Relaxed point defects in LiPdInCd (F-43m)

Each is one defect in a periodic cell, named by the atoms that it adds and removes. Nearby atoms may have rearranged, and its site needn't be the most stable one. Unless it was free, the lattice is the bulk crystal's, which may come from another functional.

One Li vacancy (Cd16In16Li15Pd16), relaxed in r2SCAN:
63
Lattice="-6.5093 6.5093 -6.5093 6.5093 6.5093 -6.5093 6.5093 -6.5093 -6.5093" pbc="T T T"
Cd 4.867 4.867 -14.635
Li 3.22 3.22 -13.003
Pd 6.509 3.255 -13.019
Pd 3.255 6.509 -13.019
In 1.542 1.542 -11.476
Cd 4.893 1.643 -11.376
In 8.135 1.638 -11.38
Cd 1.643 4.893 -11.376
In 4.871 4.871 -11.393
In 1.638 8.135 -11.38
Li 3.22 0.016 -9.798
Pd 6.509 0 -9.764
Li 9.798 -0.016 -9.798
Li 0.016 3.22 -9.798
Pd 3.25 3.25 -9.769
Pd 0 6.509 -9.764
Li -0.016 9.798 -9.798
Pd 0 0 -9.696
Li 6.525 3.289 -9.73
Li 3.289 6.525 -9.73
Cd 4.867 -1.616 -8.152
Cd 8.152 1.616 -8.152
Cd -1.616 4.867 -8.152
Cd 1.616 8.152 -8.152
In 1.638 -1.638 -8.135
In 8.148 -1.625 -8.148
In -1.638 1.638 -8.135
Cd 1.643 1.643 -8.126
In 4.871 1.625 -8.148
In 1.625 4.871 -8.148
Cd 4.925 4.925 -8.093
In -1.625 8.148 -8.148
Li 3.289 -3.289 -6.525
Pd 6.509 -3.186 -6.509
Li 0 0 -6.509
Pd 3.255 0 -6.509
Li 6.509 0 -6.509
Pd 6.509 3.186 -6.509
Li -3.289 3.289 -6.525
Pd 0 3.255 -6.509
Li 3.289 3.289 -6.493
Pd -3.186 6.509 -6.509
Li 0 6.509 -6.509
Pd 3.186 6.509 -6.509
In 4.967 4.967 -4.967
Cd 4.925 -4.925 -4.925
Cd 1.643 -1.643 -4.893
In 4.871 -1.625 -4.871
Cd -1.643 1.643 -4.893
In 1.638 1.638 -4.884
Cd 4.867 1.616 -4.867
Cd -4.925 4.925 -4.925
In -1.625 4.871 -4.871
Cd 1.616 4.867 -4.867
Pd 0 0 -3.323
Pd 3.26 3.26 -3.26
Pd 3.25 -3.25 -3.25
Li 3.22 -0.016 -3.22
Pd -3.25 3.25 -3.25
Li -0.016 3.22 -3.22
Cd 1.584 1.584 -1.584
In 1.542 -1.542 -1.542
In -1.542 1.542 -1.542

One Pd vacancy (Cd16In16Li16Pd15), relaxed in r2SCAN:
63
Lattice="-6.5093 6.5093 -6.5093 6.5093 6.5093 -6.5093 6.5093 -6.5093 -6.5093" pbc="T T T"
In 4.897 4.897 -17.873
Cd 8.117 1.628 -14.626
Cd 4.902 4.902 -14.647
In 8.122 4.855 -14.631
Cd 1.628 8.117 -14.626
In 4.855 8.122 -14.631
Li 3.255 3.255 -13.117
Pd 3.287 0.044 -12.974
Li 6.46 0.049 -12.97
Pd 6.465 3.223 -12.974
Pd 0.044 3.287 -12.974
Li 0.049 6.46 -12.97
Pd 3.223 6.465 -12.974
Cd 8.117 -1.607 -11.39
In 1.642 1.642 -11.377
In 8.164 1.612 -11.406
Cd 11.39 1.607 -11.411
In 4.868 4.868 -11.377
Cd -1.607 8.117 -11.39
In 1.612 8.164 -11.406
Cd 1.607 11.39 -11.411
Cd 4.767 1.743 -11.276
Cd 1.743 4.767 -11.276
Li 3.255 -0.099 -9.764
Pd 6.465 0.044 -9.796
Li 9.764 0 -9.764
Li -0.099 3.255 -9.764
Li 6.608 3.255 -9.764
Pd 0.044 6.465 -9.796
Li 3.255 6.608 -9.764
Li 0 9.764 -9.764
Pd 0.044 0.044 -9.732
Pd 6.465 6.465 -9.732
Cd 1.743 1.743 -8.252
Cd 4.767 4.767 -8.252
In 8.122 -1.612 -8.164
In 4.868 1.642 -8.151
In 1.642 4.868 -8.151
In -1.612 8.122 -8.164
In 4.897 -4.855 -8.122
Cd 4.902 -1.628 -8.117
In -4.855 4.897 -8.122
Cd -1.628 4.902 -8.117
Li 0.049 0.049 -6.558
Pd 3.223 0.044 -6.554
Pd 0.044 3.223 -6.554
Pd 6.465 3.287 -6.554
Pd 3.287 6.465 -6.554
Li 6.46 6.46 -6.558
Li 3.255 -3.255 -6.509
Li -3.255 3.255 -6.509
Li 3.255 3.255 -6.411
Cd 1.628 -1.607 -4.902
In 4.855 -1.612 -4.897
Cd -1.607 1.628 -4.902
In 1.612 1.612 -4.855
In -1.612 4.855 -4.897
Pd 3.255 -3.255 -3.255
Li 3.255 0 -3.255
Pd -3.255 3.255 -3.255
Li 0 3.255 -3.255
Pd 3.255 3.255 -3.255
Cd 1.607 1.607 -1.628

One Cd vacancy (Cd15In16Li16Pd16), relaxed in r2SCAN:
63
Lattice="-6.5093 6.5093 -6.5093 6.5093 6.5093 -6.5093 6.5093 -6.5093 -6.5093" pbc="T T T"
Pd 3.258 3.257 -16.263
Li 6.492 3.298 -16.309
Li 3.299 6.492 -16.309
In 4.888 1.642 -14.655
In 1.642 4.888 -14.655
Cd 1.581 1.58 -14.59
Cd 4.873 4.872 -14.632
Pd 3.328 0.005 -13.013
Li 6.517 0.003 -13.016
Pd 9.7 0.006 -13.013
Li 3.23 3.23 -12.999
Pd 0.006 3.328 -13.013
Pd 6.515 3.256 -13.019
Li 0.003 6.517 -13.016
Pd 3.257 6.515 -13.019
Pd 0.006 9.7 -13.013
In 1.546 1.545 -11.473
Cd 1.581 -1.572 -11.438
In 4.888 -1.636 -11.377
Cd -1.571 1.58 -11.438
Cd 4.9 1.652 -11.367
In 8.13 1.654 -11.365
In -1.636 4.888 -11.377
Cd 1.652 4.9 -11.367
In 4.875 4.875 -11.357
Cd 8.15 4.867 -11.389
In 1.654 8.13 -11.365
Cd 4.867 8.15 -11.389
Pd 3.258 -3.244 -9.761
Li 3.23 0.019 -9.789
Pd 6.515 -0.001 -9.762
Li 0.02 3.23 -9.789
Pd 3.25 3.25 -9.769
Pd -3.244 3.257 -9.761
Pd 0 6.515 -9.762
Li 6.492 -3.291 -9.72
Pd 0.006 0.005 -9.69
Li 6.51 3.314 -9.704
Li -3.291 6.492 -9.72
Li 3.315 6.509 -9.704
Cd 8.15 1.63 -8.152
Cd 1.63 8.15 -8.152
In 1.642 -1.636 -8.131
Cd 4.873 -1.613 -8.146
In -1.636 1.642 -8.131
Cd 1.652 1.652 -8.119
In 4.875 1.661 -8.144
Cd -1.613 4.872 -8.146
In 1.662 4.875 -8.144
Li 4.952 4.952 -8.067
In 8.001 4.987 -8.032
In 4.987 8 -8.032
Li 3.299 -3.291 -6.527
Li 0.003 0.003 -6.502
Pd 3.257 -0.001 -6.504
Li -3.291 3.298 -6.527
Pd 0 3.256 -6.504
Li 3.315 3.314 -6.509
In 4.987 4.987 -5.018
Cd 4.867 1.63 -4.869
In 1.654 1.654 -4.889
Cd 1.63 4.867 -4.869
Pd 0.006 0.006 -3.319

One In vacancy (Cd16In15Li16Pd16), relaxed in r2SCAN:
63
Lattice="-6.5093 6.5093 -6.5093 6.5093 6.5093 -6.5093 6.5093 -6.5093 -6.5093" pbc="T T T"
In 4.954 4.953 -17.963
Li 6.453 3.248 -16.216
Li 3.25 6.452 -16.216
Pd 6.456 6.455 -16.219
Cd 4.799 4.798 -14.562
In 11.463 1.537 -14.547
In 4.785 1.69 -14.548
In 1.691 4.783 -14.548
In 1.538 11.462 -14.547
Pd 6.583 3.284 -13.048
Li 6.453 6.452 -13.013
Pd 3.285 6.582 -13.048
Li 0.521 0.52 -12.471
Li 2.706 2.705 -12.469
In 4.785 4.783 -11.454
Cd 4.965 1.613 -11.378
In 8.124 1.613 -11.378
Cd 11.283 1.613 -11.378
Cd 8.124 4.868 -11.377
Cd 1.615 4.964 -11.378
In 1.614 8.122 -11.378
Cd 4.869 8.123 -11.377
Cd 1.615 11.282 -11.378
In 4.784 -1.557 -11.301
In -1.555 4.783 -11.301
Li 2.708 0.52 -10.284
Li 0.521 2.707 -10.284
Pd 6.454 6.453 -9.837
Li 6.452 -3.224 -9.742
Pd 6.583 -0.057 -9.707
Pd 3.282 3.281 -9.71
Li 6.489 3.285 -9.706
Pd 9.664 3.283 -9.707
Li -3.223 6.451 -9.742
Li 3.286 6.487 -9.706
Pd -0.056 6.582 -9.707
Pd 3.285 9.663 -9.707
In 1.691 -1.557 -8.208
Cd 4.8 -1.572 -8.192
In 4.784 1.537 -8.208
In -1.555 1.689 -8.208
Cd -1.571 4.798 -8.192
In 1.538 4.783 -8.208
Cd 8.124 1.613 -8.123
Cd 4.939 4.938 -8.053
Cd 1.614 8.123 -8.123
Cd 1.615 1.613 -8.027
Li 3.249 -3.225 -6.539
Pd 6.456 -3.228 -6.536
Li 6.452 -0.022 -6.54
Li -3.224 3.248 -6.539
Pd 6.454 3.154 -6.538
Li 3.286 3.285 -6.503
Pd -3.227 6.455 -6.536
Li -0.021 6.451 -6.54
Pd 3.155 6.452 -6.538
Pd 3.285 -0.057 -6.409
Pd -0.056 3.283 -6.409
In 1.614 1.613 -4.868
Cd 4.869 1.613 -4.868
Cd 1.614 4.868 -4.868
Pd 3.285 3.284 -3.327
Cd 1.615 1.613 -1.709
